Relaxed surfaces of BaRu4Sb12 (Im-3)

Miller indices refer to the conventional cell with roughly a = 9.3 Å. A slab's termination, or an adsorbate's site, needn't be the most stable one. Unless it was free, the lattice is the bulk crystal's, which may come from another functional.

A (100) slab with C added as an adsorbate (2 Ba, 1 C, 8 Ru and 24 Sb atoms), relaxed in RPBE with the first 17 atoms held:
35
Lattice="9.499 0 0 0 9.499 0 0 0 23.8165" pbc="T T F"
Sb 1.46 3.266 6.671
Sb 8.039 3.266 6.671
Sb 1.46 6.233 6.671
Sb 8.039 6.233 6.671
Ba 4.749 4.749 6.79
Sb 1.436 0 8.314
Sb 8.063 0 8.314
Sb 4.749 1.459 8.334
Sb 4.749 8.04 8.334
Ru 2.375 2.375 9.025
Ru 7.124 2.375 9.025
Ru 2.375 7.124 9.025
Ru 7.124 7.124 9.025
Sb 0 3.267 9.878
Sb 3.228 4.749 9.917
Sb 6.271 4.749 9.917
Sb 0 6.232 9.878
Sb 3.288 1.477 11.38
Sb 6.21 1.477 11.38
Sb 3.258 7.972 11.419
Sb 6.241 7.972 11.419
Ba 0 9.462 11.479
Sb 3.278 4.878 12.955
Sb 6.221 4.878 12.955
Sb 0 3.238 13.137
Sb 0 6.231 13.109
Ru 2.384 7.253 13.733
Ru 7.115 7.253 13.733
Ru 2.874 2.365 13.801
Ru 6.625 2.365 13.801
C 4.749 2.409 13.852
Sb 1.557 0.098 14.638
Sb 7.942 0.098 14.638
Sb 4.749 7.936 14.577
Sb 4.749 1.168 15.737

A (100) slab with C added as an adsorbate (2 Ba, 1 C, 8 Ru and 24 Sb atoms), relaxed in RPBE with the first 17 atoms held:
35
Lattice="9.499 0 0 0 9.499 0 0 0 23.8165" pbc="T T F"
Sb 1.46 3.266 6.671
Sb 8.039 3.266 6.671
Sb 1.46 6.233 6.671
Sb 8.039 6.233 6.671
Ba 4.749 4.749 6.79
Sb 1.436 0 8.314
Sb 8.063 0 8.314
Sb 4.749 1.459 8.334
Sb 4.749 8.04 8.334
Ru 2.375 2.375 9.025
Ru 7.124 2.375 9.025
Ru 2.375 7.124 9.025
Ru 7.124 7.124 9.025
Sb 0 3.267 9.878
Sb 3.228 4.749 9.917
Sb 6.271 4.749 9.917
Sb 0 6.232 9.878
Sb 3.214 1.485 11.425
Sb 6.221 1.542 11.435
Sb 6.159 8.037 11.373
Sb 3.212 7.952 11.459
Ba 9.397 9.434 11.539
Sb 0.013 3.245 13.012
Sb 3.288 4.711 13
Sb 6.243 4.725 12.957
Sb 0.099 6.191 13.064
Ru 7.196 7.146 13.633
Ru 2.387 2.273 13.744
Ru 7.101 2.356 13.72
Ru 2.456 7.136 13.794
Sb 4.762 1.583 14.535
Sb 1.543 9.456 14.629
Sb 8.113 0.187 14.842
Sb 4.695 8.142 14.871
C 6.897 7.864 15.273

A (100) slab (2 Ba, 8 Ru and 24 Sb atoms), relaxed in RPBE with the first 17 atoms held:
34
Lattice="9.499 0 0 0 9.499 0 0 0 23.8165" pbc="T T F"
Sb 1.46 3.266 6.671
Sb 8.039 3.266 6.671
Sb 1.46 6.233 6.671
Sb 8.039 6.233 6.671
Ba 4.749 4.749 6.79
Sb 1.436 0 8.314
Sb 8.063 0 8.314
Sb 4.749 1.459 8.334
Sb 4.749 8.04 8.334
Ru 2.375 2.375 9.025
Ru 7.124 2.375 9.025
Ru 2.375 7.124 9.025
Ru 7.124 7.124 9.025
Sb 0 3.267 9.878
Sb 3.228 4.749 9.917
Sb 6.271 4.749 9.917
Sb 0 6.232 9.878
Sb 3.251 1.516 11.432
Sb 6.248 1.516 11.432
Sb 3.25 7.979 11.435
Sb 6.249 7.979 11.435
Ba 0 9.494 11.452
Sb 0 3.25 13.042
Sb 3.259 4.74 12.976
Sb 6.24 4.74 12.976
Sb 0 6.233 13.043
Ru 2.41 2.301 13.735
Ru 7.088 2.301 13.735
Ru 2.409 7.179 13.735
Ru 7.09 7.179 13.735
Sb 4.749 1.492 14.563
Sb 4.749 7.976 14.566
Sb 1.48 9.489 14.565
Sb 8.019 9.489 14.565

A (100) slab with O added as an adsorbate (2 Ba, 1 O, 8 Ru and 24 Sb atoms), relaxed in RPBE with the first 17 atoms held:
35
Lattice="9.499 0 0 0 9.499 0 0 0 23.8165" pbc="T T F"
Sb 1.474 0 6.799
Sb 8.025 0 6.799
Sb 4.749 1.511 6.781
Sb 4.749 7.988 6.781
Ru 2.414 2.311 7.608
Ru 7.085 2.311 7.608
Ru 2.414 7.188 7.608
Ru 7.085 7.188 7.608
Sb 0 3.258 8.28
Sb 0 6.241 8.28
Sb 3.261 4.749 8.357
Sb 6.237 4.749 8.357
Ba 0 0 9.917
Sb 3.267 1.521 9.917
Sb 6.232 1.521 9.917
Sb 3.267 7.978 9.917
Sb 6.232 7.978 9.917
Sb 3.225 4.749 11.408
Sb 6.254 4.749 11.361
Sb 0.008 3.26 11.454
Sb 0.008 6.239 11.454
Ru 2.391 2.349 12.368
Ru 7.092 2.352 12.36
Ru 7.092 7.147 12.36
Ru 2.391 7.15 12.368
Sb 1.399 0 13.021
Sb 8.037 0 13.025
Sb 4.748 1.465 13.024
Sb 4.748 8.034 13.024
Sb 8.218 3.322 14.582
Ba 4.754 4.749 14.561
Sb 8.218 6.177 14.582
Sb 1.591 2.832 14.892
Sb 1.591 6.667 14.892
O 2.28 4.749 15.386

A (100) slab with O added as an adsorbate (2 Ba, 1 O, 8 Ru and 24 Sb atoms), relaxed in RPBE with the first 17 atoms held:
35
Lattice="9.499 0 0 0 9.499 0 0 0 23.8165" pbc="T T F"
Sb 1.474 0 6.799
Sb 8.025 0 6.799
Sb 4.749 1.511 6.781
Sb 4.749 7.988 6.781
Ru 2.414 2.311 7.608
Ru 7.085 2.311 7.608
Ru 2.414 7.188 7.608
Ru 7.085 7.188 7.608
Sb 0 3.258 8.28
Sb 0 6.241 8.28
Sb 3.261 4.749 8.357
Sb 6.237 4.749 8.357
Ba 0 0 9.917
Sb 3.267 1.521 9.917
Sb 6.232 1.521 9.917
Sb 3.267 7.978 9.917
Sb 6.232 7.978 9.917
Sb 9.467 3.25 11.396
Sb 6.231 4.749 11.383
Sb 3.253 4.764 11.392
Sb 0.041 6.229 11.352
Ru 7.143 7.123 12.3
Ru 2.375 7.177 12.297
Ru 7.072 2.344 12.371
Ru 2.385 2.381 12.389
Sb 1.423 0.017 13.037
Sb 8.045 9.47 13.038
Sb 4.73 1.49 13.05
Sb 4.754 7.891 13.252
Sb 8.26 5.967 14.351
Sb 1.31 3.525 14.495
Sb 7.955 3.025 14.789
Sb 1.574 6.533 14.751
Ba 4.766 4.835 14.909
O 4.799 7.177 15.097

A (100) slab (2 Ba, 8 Ru and 24 Sb atoms), relaxed in RPBE with the first 17 atoms held:
34
Lattice="9.499 0 0 0 9.499 0 0 0 23.8165" pbc="T T F"
Sb 1.474 0 6.799
Sb 8.025 0 6.799
Sb 4.749 1.511 6.781
Sb 4.749 7.988 6.781
Ru 2.414 2.311 7.608
Ru 7.085 2.311 7.608
Ru 2.414 7.188 7.608
Ru 7.085 7.188 7.608
Sb 0 3.258 8.28
Sb 0 6.241 8.28
Sb 3.261 4.749 8.357
Sb 6.237 4.749 8.357
Ba 0 0 9.917
Sb 3.267 1.521 9.917
Sb 6.232 1.521 9.917
Sb 3.267 7.978 9.917
Sb 6.232 7.978 9.917
Sb 3.232 4.749 11.371
Sb 6.263 4.749 11.369
Sb 9.495 3.257 11.471
Sb 9.495 6.242 11.471
Ru 2.396 2.348 12.361
Ru 7.096 2.347 12.364
Ru 2.396 7.151 12.361
Ru 7.096 7.152 12.364
Sb 1.439 0 13.032
Sb 4.747 1.459 13.008
Sb 4.747 8.04 13.008
Sb 8.066 0 13.051
Ba 4.751 4.749 14.511
Sb 1.465 3.263 14.693
Sb 8.039 3.273 14.682
Sb 1.465 6.236 14.693
Sb 8.039 6.226 14.682
